Relaxed crystal structures

TaNb4S4 (I4/m), relaxed in r2SCAN:
{"group": "I4/m", "cell": {"a": 9.675, "c": 3.321}, "sites": [["Ta", "2a", 0, 0, 0], ["Nb", "8h", 0.2978, 0.3757, 0], ["S", "8h", 0.0615, 0.2737, 0]]}

TaNb4S4 (Cm), no spin, relaxed in r2SCAN:
{"group": "Cm", "cell": {"a": 13.626, "b": 3.324, "c": 9.602, "beta": 134.58}, "sites": [["Ta", "2a", 0, 0, 0], ["Nb", "2a", 0.0769, 0, 0.7479], ["Nb", "2a", 0.3269, 0, 0.4031], ["Nb", "2a", 0.4023, 0, 0.1488], ["Nb", "2a", 0.7018, 0, 0.0751], ["S", "2a", 0.4275, 0, 0.7429], ["S", "2a", 0.6401, 0, 0.2871], ["S", "2a", 0.7621, 0, 0.8588], ["S", "2a", 0.9744, 0, 0.4084]]}

TaNb4S4 (I4/m), relaxed in PBEsol:
{"group": "I4/m", "cell": {"a": 9.601, "c": 3.282}, "sites": [["Ta", "2a", 0, 0, 0], ["Nb", "8h", 0.297, 0.3762, 0], ["S", "8h", 0.0613, 0.2738, 0]]}

Nb4VS4 (I4/m), relaxed in r2SCAN:
{"group": "I4/m", "cell": {"a": 9.508, "c": 3.321}, "sites": [["V", "2a", 0, 0, 0], ["Nb", "8h", 0.302, 0.3784, 0], ["S", "8h", 0.0637, 0.2728, 0]]}

Nb4MoS4 (I4/m), relaxed in r2SCAN:
{"group": "I4/m", "cell": {"a": 9.584, "c": 3.321}, "sites": [["Mo", "2a", 0, 0, 0], ["Nb", "8h", 0.2981, 0.3771, 0], ["S", "8h", 0.0622, 0.2748, 0]]}

TiNb4S4 (I4/m), relaxed in r2SCAN:
{"group": "I4/m", "cell": {"a": 9.601, "c": 3.332}, "sites": [["Ti", "2a", 0, 0, 0], ["Nb", "8h", 0.3007, 0.3724, 0], ["S", "8h", 0.0611, 0.2705, 0]]}

TaNb4S4 (R3m), relaxed in r2SCAN:
{"group": "R3m", "cell": {"a": 3.245, "c": 47.207}, "sites": [["Ta", "3a", 0, 0, 0], ["Nb", "3a", 0, 0, 0.0711], ["Nb", "3a", 0, 0, 0.1419], ["Nb", "3a", 0, 0, 0.2128], ["Nb", "3a", 0, 0, 0.2837], ["S", "3a", 0, 0, 0.7008], ["S", "3a", 0, 0, 0.4393], ["S", "3a", 0, 0, 0.8445], ["S", "3a", 0, 0, 0.5827]]}

TaNb4S4 (Pm), relaxed in r2SCAN:
{"group": "Pm", "cell": {"a": 5.65, "b": 3.249, "c": 15.781, "beta": 96.23}, "sites": [["Ta", "1a", 0.02, 0, 0], ["Ta", "1b", 0.5204, 0.5, 0.0002], ["Nb", "1a", 0.0723, 0, 0.2143], ["Nb", "1b", 0.5785, 0.5, 0.2142], ["Nb", "1a", 0.1603, 0, 0.4267], ["Nb", "1b", 0.6202, 0.5, 0.427], ["Nb", "1a", 0.2022, 0, 0.6398], ["Nb", "1b", 0.7082, 0.5, 0.6396], ["Nb", "1a", 0.2585, 0, 0.8533], ["Nb", "1b", 0.7589, 0.5, 0.8535], ["S", "1a", 0.7129, 0, 0.1032], ["S", "1b", 0.212, 0.5, 0.1041], ["S", "1a", 0.4416, 0, 0.3172], ["S", "1b", 0.9411, 0.5, 0.3217], ["S", "1a", 0.8392, 0, 0.5317], ["S", "1b", 0.3386, 0.5, 0.5363], ["S", "1a", 0.5678, 0, 0.7484], ["S", "1b", 0.0669, 0.5, 0.7494]]}
